Relaxed structures from a DFT study of pyrrole adsorbed on bare θ-TaN(0001), ending in Ta

They can include metastable forms and reference structures, such as a clean host or a free molecule. Learned potentials proposed many of the starting structures, and made any amorphous part.

A slab (C4H5N37Ta48), relaxed in rev-vdW-DF2 with the first 36 atoms held:
94
Lattice="10.1844 0 0 -5.0922 8.8199 0 0 0 30.102" pbc="T T F"
Ta 0 0 5.017
Ta 5.092 0 5.017
Ta 2.546 1.47 5.017
Ta 7.638 1.47 5.017
Ta 0 2.94 5.017
Ta 5.092 2.94 5.017
Ta -2.546 4.41 5.017
Ta 2.546 4.41 5.017
Ta 0 5.88 5.017
Ta 5.092 5.88 5.017
Ta -2.546 7.35 5.017
Ta 2.546 7.35 5.017
N 3.394 0 6.462
N 8.487 0 6.462
N 0.849 1.47 6.462
N 5.941 1.47 6.462
N -1.698 2.94 6.462
N 3.395 2.94 6.462
N 0.849 4.41 6.462
N 5.941 4.41 6.462
N -1.698 5.88 6.462
N 3.394 5.88 6.462
N -4.243 7.35 6.462
N 0.849 7.35 6.462
Ta 0 0 7.907
Ta 5.092 0 7.907
Ta 2.546 1.47 7.907
Ta 7.638 1.47 7.907
Ta 0 2.94 7.907
Ta 5.092 2.94 7.907
Ta -2.546 4.41 7.907
Ta 2.546 4.41 7.907
Ta 0 5.88 7.907
Ta 5.092 5.88 7.907
Ta -2.546 7.35 7.907
Ta 2.546 7.35 7.907
N 8.488 0.001 9.356
N 0.847 1.469 9.357
N 5.94 1.47 9.356
N -1.698 2.942 9.355
N 3.394 2.937 9.355
N 0.848 4.41 9.356
N 5.941 4.41 9.355
N -1.697 5.88 9.357
N 3.394 5.88 9.354
N -4.243 7.349 9.355
N 0.849 7.349 9.357
N -1.699 8.817 9.355
Ta -0.001 0 10.805
Ta 2.545 1.464 10.804
Ta 7.635 1.476 10.803
Ta -0.001 2.943 10.804
Ta 5.092 2.94 10.806
Ta -2.546 4.411 10.804
Ta 2.551 4.406 10.801
Ta -0.001 5.881 10.807
Ta 5.091 5.878 10.796
Ta -2.546 7.346 10.809
Ta 2.551 7.355 10.804
Ta -0.002 8.819 10.803
N 3.402 0.001 12.229
N 8.484 0.016 12.23
N 0.839 1.466 12.224
N 5.936 1.473 12.225
N -1.7 2.95 12.236
N 3.395 2.931 12.23
N 0.859 4.408 12.217
N 5.947 4.403 12.234
N -1.698 5.867 12.242
N 3.378 5.88 12.218
N 0.857 7.353 12.22
N 5.934 7.356 12.228
Ta -0.001 0.018 13.695
Ta 5.1 0.017 13.686
Ta 2.557 1.464 13.683
Ta 7.652 1.465 13.678
Ta 0.017 2.917 13.691
Ta 5.087 2.93 13.694
Ta -2.515 4.388 13.749
Ta 2.495 4.408 13.686
Ta 0.054 5.879 13.691
Ta 5.041 5.884 13.684
Ta -2.564 7.352 13.694
Ta 2.502 7.357 13.701
C 5.788 4.542 15.46
C 6.194 6.881 15.569
C -2.637 6.135 15.657
N 7.244 4.705 15.812
C 5.121 5.842 15.812
H 5.346 3.631 15.934
H -4.128 7.799 16.16
H -1.879 6.461 16.378
H 7.563 4.263 16.677
H 4.464 5.934 16.677

A slab (C4H5N37Ta48), relaxed in vdW-DF2 with the first 36 atoms held:
94
Lattice="10.427 0 0 -5.2135 9.03 0 0 0 30.819" pbc="T T F"
Ta 0 0 5.137
Ta 5.214 0 5.137
Ta 2.606 1.505 5.137
Ta 7.82 1.505 5.137
Ta 0 3.01 5.137
Ta 5.214 3.01 5.137
Ta -2.606 4.515 5.137
Ta 2.606 4.515 5.137
Ta 0 6.02 5.137
Ta 5.213 6.02 5.137
Ta -2.606 7.525 5.137
Ta 2.606 7.525 5.137
N 3.475 0 6.616
N 8.689 0 6.616
N 0.869 1.505 6.616
N 6.083 1.505 6.616
N -1.738 3.01 6.616
N 3.475 3.01 6.616
N 0.869 4.515 6.616
N 6.083 4.515 6.616
N -1.738 6.02 6.616
N 3.475 6.02 6.616
N -4.345 7.525 6.616
N 0.869 7.525 6.616
Ta 0 0 8.095
Ta 5.214 0 8.095
Ta 2.606 1.505 8.095
Ta 7.82 1.505 8.095
Ta 0 3.01 8.095
Ta 5.214 3.01 8.095
Ta -2.606 4.515 8.095
Ta 2.606 4.515 8.095
Ta 0 6.02 8.095
Ta 5.213 6.02 8.095
Ta -2.606 7.525 8.095
Ta 2.606 7.525 8.095
N 8.689 0 9.576
N 0.868 1.504 9.578
N 6.081 1.504 9.577
N -1.739 3.012 9.576
N 3.475 3.007 9.577
N 0.869 4.515 9.577
N 6.082 4.516 9.579
N -1.739 6.02 9.58
N 3.476 6.019 9.577
N -4.343 7.523 9.579
N 0.869 7.524 9.578
N -1.74 9.026 9.578
Ta 2.605 1.498 11.06
Ta 7.814 1.512 11.058
Ta 0 3.014 11.059
Ta 5.213 3.011 11.066
Ta -2.608 4.518 11.064
Ta 2.615 4.511 11.059
Ta -0.002 6.021 11.064
Ta 5.215 6.018 11.062
Ta -2.609 7.519 11.073
Ta 2.613 7.529 11.061
Ta -0.004 9.027 11.06
Ta 5.213 9.029 11.062
N 8.683 0.02 12.505
N 0.856 1.502 12.5
N 6.072 1.507 12.508
N -1.742 3.023 12.516
N 3.478 2.996 12.511
N 0.884 4.514 12.496
N 6.085 4.508 12.527
N -1.742 6.004 12.529
N 3.471 6.022 12.508
N 0.879 7.524 12.499
N 6.074 7.526 12.522
N -1.735 9.027 12.515
Ta -0.013 0.037 14.014
Ta 5.217 0.021 14.016
Ta 2.62 1.499 14.012
Ta 7.834 1.492 14.003
Ta 0.023 2.979 14.019
Ta 5.205 2.998 14.027
Ta 2.548 4.511 14.012
Ta 0.069 6.02 14.017
Ta -2.626 7.528 14.048
Ta 2.553 7.537 14.026
Ta -2.555 4.472 14.08
Ta 5.149 6.028 14.057
C 5.955 4.653 15.897
C -4.032 6.995 16.039
C -2.689 6.274 16.07
N 7.447 4.812 16.181
C 5.311 5.966 16.232
H 5.541 3.766 16.395
H -4.151 7.912 16.609
H -1.927 6.577 16.782
H 7.785 4.369 17.032
H 4.617 6.062 17.057
